Relaxed surfaces of SiCo3N4 (Pmn21)

Miller indices refer to the conventional cell with roughly a = 6.1 Å, b = 5.2 Å, c = 5.0 Å. A slab's termination, or an adsorbate's site, needn't be the most stable one. Unless it was free, the lattice is the bulk crystal's, which may come from another functional.

A (010) slab with Cl added as an adsorbate (ClCo24N32Si8, net moment 0.7 μB), relaxed in r2SCAN with the first 32 atoms held:
65
Lattice="5.0373 6.1149 0 -5.0373 6.1149 0 0 0 22.903" pbc="T T F"
N -2.797 7.633 5.803
N 2.24 7.633 5.803
N -2.786 4.333 5.867
N 2.251 4.333 5.867
Co -0.998 1.261 6.02
Co -0.996 4.525 6.029
Co -0.998 7.376 6.02
Co -0.996 10.64 6.029
N -0.154 2.883 6.543
Co -3.181 5.971 6.48
Co 1.857 5.971 6.48
N -0.154 8.998 6.543
Si 1.596 2.902 6.581
Si 1.596 9.017 6.581
N -0.073 5.965 6.816
N -0.073 12.08 6.816
N 2.176 2.903 8.253
N 2.176 9.017 8.253
Co -0.88 2.91 8.409
N -2.498 5.962 8.404
N 2.539 5.962 8.404
Co -0.88 9.025 8.409
Si -0.735 5.965 8.469
Si 4.302 5.965 8.469
N -0.19 1.287 9.275
Co -3.324 4.437 9.255
Co 1.713 4.437 9.255
N -0.195 4.532 9.283
N -0.19 7.402 9.275
Co -3.279 7.463 9.285
Co 1.758 7.463 9.285
N -0.195 10.647 9.283
Co -0.773 1.425 11.084
N -2.725 4.356 11.097
Co -0.818 4.429 11.101
N 2.309 4.368 11.102
Co -0.772 7.533 11.087
N -2.716 7.607 11.105
N 2.314 7.592 11.103
Co -0.815 10.568 11.109
Si 1.769 2.929 11.906
Si 1.783 9.032 11.914
N 0.007 2.92 11.966
Co -3.391 5.98 11.973
Co 1.657 5.986 12.028
N 0.017 9.045 11.976
N -0.332 5.961 12.073
N 4.702 5.982 12.098
N 2.445 9.044 13.532
N -2.608 9.048 13.557
Si -0.899 5.998 13.748
Si 4.158 5.962 13.782
Co -0.681 9.046 13.804
Co -0.67 2.915 13.886
N -2.649 5.99 13.861
N 2.409 5.983 13.886
Co 1.531 4.363 14.355
N -0.194 7.418 14.395
Co -3.477 7.609 14.371
N -0.181 10.635 14.427
N -0.233 1.243 14.538
N -0.247 4.567 14.469
Co -3.383 4.313 14.597
Co 1.693 7.629 14.594
Cl 1.995 9.026 16.456
